Relaxed surfaces of Nd11Cu4In9 (Cmmm)

Miller indices refer to the conventional cell with roughly a = 14.9 Å, b = 22.4 Å, c = 3.8 Å. A slab's termination, or an adsorbate's site, needn't be the most stable one. Unless it was free, the lattice is the bulk crystal's, which may come from another functional.

A (110) slab (8 Cu, 18 In and 22 Nd atoms), relaxed in r2SCAN:
48
Lattice="3.8282 0 0 0 26.7082 0 0 0 27.8401" pbc="T T F"
Nd 0 26.396 7.871
Nd 0 8.186 8.65
Nd 0 21.478 8.685
In 1.914 10.842 8.772
In 1.914 24.077 8.77
Nd 0 3.169 9.748
In 1.914 5.798 9.753
In 1.914 19.089 9.782
Nd 0 16.462 9.855
In 1.914 13.439 10.335
In 1.914 0.165 10.384
Cu 1.914 8.605 10.796
Cu 1.914 21.971 10.785
Nd 0 10.848 11.556
Nd 0 24.188 11.598
In 1.914 4.07 12.3
Nd 0 6.93 12.384
In 1.914 17.426 12.359
Nd 0 20.275 12.387
Nd 0 1.223 12.82
Nd 0 14.547 12.836
Cu 1.914 12.37 13.285
Cu 1.914 25.753 13.289
In 1.914 9.253 13.92
In 1.914 22.607 13.92
Cu 1.914 6.136 14.555
Cu 1.914 19.462 14.551
Nd 0 3.959 15.004
Nd 0 17.283 15.02
In 1.914 1.081 15.481
Nd 0 11.576 15.456
In 1.914 14.436 15.54
Nd 0 24.94 15.453
Nd 0 21.027 16.242
Nd 0 7.659 16.284
Cu 1.914 9.902 17.044
Cu 1.914 23.244 17.055
In 1.914 5.067 17.505
In 1.914 18.342 17.456
Nd 0 2.045 17.985
In 1.914 12.709 18.087
Nd 0 15.338 18.092
In 1.914 26.126 18.058
In 1.914 7.665 19.068
In 1.914 21.137 19.07
Nd 0 10.321 19.19
Nd 0 23.737 19.155
Nd 0 18.819 19.969

A (110) slab (4 Cu, 9 In and 11 Nd atoms), relaxed in r2SCAN with the first 10 atoms held:
24
Lattice="3.8282 0 0 0 13.3541 0 0 0 26.9891" pbc="T T F"
Nd 0 10.816 11.573
In 1.914 4.083 12.31
Nd 0 6.911 12.361
Nd 0 1.21 12.858
Cu 1.914 12.363 13.288
In 1.914 9.253 13.92
Cu 1.914 6.144 14.553
Nd 0 3.943 14.982
In 1.914 1.069 15.53
Nd 0 11.595 15.479
Nd 0 13.067 7.887
Nd 0 8.147 8.641
In 1.914 10.744 8.757
In 1.914 5.783 9.75
Nd 0 3.162 9.762
In 1.914 0.171 10.408
Cu 1.914 8.608 10.765
Nd 0 7.659 16.277
Cu 1.914 9.902 17.055
In 1.914 5.078 17.485
Nd 0 2.058 18.01
In 1.914 12.776 18.108
In 1.914 7.687 19.064
Nd 0 10.353 19.174

A (010) slab (4 Cu, 9 In and 11 Nd atoms), relaxed in r2SCAN:
24
Lattice="3.8282 0 0 0 14.8004 0 0 0 25.9112" pbc="T T F"
In 1.914 1.482 7.797
In 1.914 13.318 7.797
Nd 0 3.757 9.053
Nd 0 11.044 9.053
Nd 0 7.4 9.697
Nd 0 0 10.147
Cu 1.914 2.271 10.724
Cu 1.914 12.529 10.724
In 1.914 5.192 11.3
In 1.914 9.609 11.3
In 1.914 0 12.956
Nd 0 2.846 12.956
Nd 0 7.4 12.956
Nd 0 11.955 12.956
In 1.914 5.192 14.611
In 1.914 9.609 14.611
Cu 1.914 2.271 15.187
Cu 1.914 12.529 15.187
Nd 0 0 15.765
Nd 0 7.4 16.214
Nd 0 3.757 16.858
Nd 0 11.044 16.858
In 1.914 1.482 18.115
In 1.914 13.318 18.115

A (100) slab (8 Cu, 18 In and 22 Nd atoms), relaxed in r2SCAN:
48
Lattice="3.8282 0 0 0 22.2323 0 0 0 33.3115" pbc="T T F"
In 1.914 1.483 8.053
In 1.914 20.749 8.053
Nd 0 3.854 9.207
Nd 0 18.379 9.207
Nd 0 0 10.446
Cu 1.914 2.334 10.808
Cu 1.914 19.898 10.808
In 1.914 5.13 11.467
In 1.914 17.102 11.467
Nd 0 7.326 12.83
Nd 0 11.116 12.84
Nd 0 14.906 12.83
Nd 0 2.772 13.08
Nd 0 19.461 13.08
In 1.914 0 13.271
In 1.914 5.195 14.546
In 1.914 17.037 14.546
In 1.914 9.491 14.85
In 1.914 12.742 14.85
Cu 1.914 2.184 15.326
Cu 1.914 20.048 15.326
Nd 0 0 16.064
Nd 0 7.327 16.461
Nd 0 14.905 16.461
Nd 0 3.789 16.85
Nd 0 18.443 16.85
Nd 0 11.116 17.248
Cu 1.914 8.932 17.985
Cu 1.914 13.3 17.985
In 1.914 1.626 18.461
In 1.914 20.607 18.461
In 1.914 5.921 18.765
In 1.914 16.311 18.765
In 1.914 11.116 20.04
Nd 0 8.345 20.231
Nd 0 13.888 20.231
Nd 0 0 20.471
Nd 0 3.79 20.481
Nd 0 18.442 20.481
In 1.914 5.986 21.845
In 1.914 16.246 21.845
Cu 1.914 8.782 22.503
Cu 1.914 13.45 22.503
Nd 0 11.116 22.866
Nd 0 7.263 24.105
Nd 0 14.97 24.105
In 1.914 9.633 25.258
In 1.914 12.6 25.258

A (120) slab (12 Cu, 27 In and 33 Nd atoms), relaxed in r2SCAN with the first 26 atoms held:
72
Lattice="3.8282 0 0 0 37.02 0 0 0 28.5234" pbc="T T F"
In 1.914 25.247 11.875
Nd 0 4.228 12.204
Nd 0 32.034 12.259
In 1.914 11.014 12.588
Nd 0 8.171 12.761
Nd 0 14.012 12.91
Cu 1.914 29.889 13.15
In 1.914 34.684 13.248
Nd 0 19.269 13.536
Nd 0 0.556 13.688
In 1.914 16.609 13.828
Cu 1.914 2.774 14.015
In 1.914 27.132 14.384
In 1.914 5.917 14.454
In 1.914 21.722 14.523
Nd 0 24.427 14.454
Cu 1.914 9.06 14.892
In 1.914 32.245 15.08
Nd 0 11.278 15.219
Nd 0 29.585 15.372
In 1.914 14.17 15.659
Cu 1.914 18.965 15.757
Nd 0 34.842 15.998
Nd 0 3.663 16.147
In 1.914 0.82 16.319
Nd 0 16.82 16.648
Nd 0 28.693 8.043
In 1.914 35.448 8.069
Nd 0 19.518 8.151
Nd 0 32.681 8.362
Nd 0 1.435 8.555
Cu 1.914 17.166 8.755
In 1.914 22.095 8.807
Nd 0 6.624 9.128
Nd 0 24.934 9.169
In 1.914 3.975 9.319
Cu 1.914 27.158 9.519
In 1.914 14.464 9.819
Nd 0 11.718 9.939
In 1.914 9.086 10.089
In 1.914 30.395 10.078
Cu 1.914 33.453 10.413
In 1.914 19.702 10.793
Nd 0 35.673 10.794
Nd 0 16.923 10.865
In 1.914 1.564 11.236
Cu 1.914 6.361 11.26
Nd 0 22.347 11.648
Nd 0 28.06 11.719
Nd 0 7.591 16.697
In 1.914 23.772 17.107
Nd 0 20.833 17.223
Nd 0 26.692 17.275
Cu 1.914 5.461 17.657
In 1.914 10.246 17.67
Nd 0 31.85 17.96
Nd 0 13.148 18.086
Cu 1.914 15.367 18.462
In 1.914 29.143 18.577
In 1.914 2.72 18.824
In 1.914 18.528 18.836
Nd 0 0.059 18.968
In 1.914 34.338 19.098
Cu 1.914 21.227 19.403
In 1.914 7.845 19.588
Nd 0 5.19 19.786
Nd 0 23.542 19.793
In 1.914 26.216 19.905
Cu 1.914 31.627 19.934
Nd 0 10.395 20.348
Nd 0 16.132 20.483
In 1.914 13.416 20.84
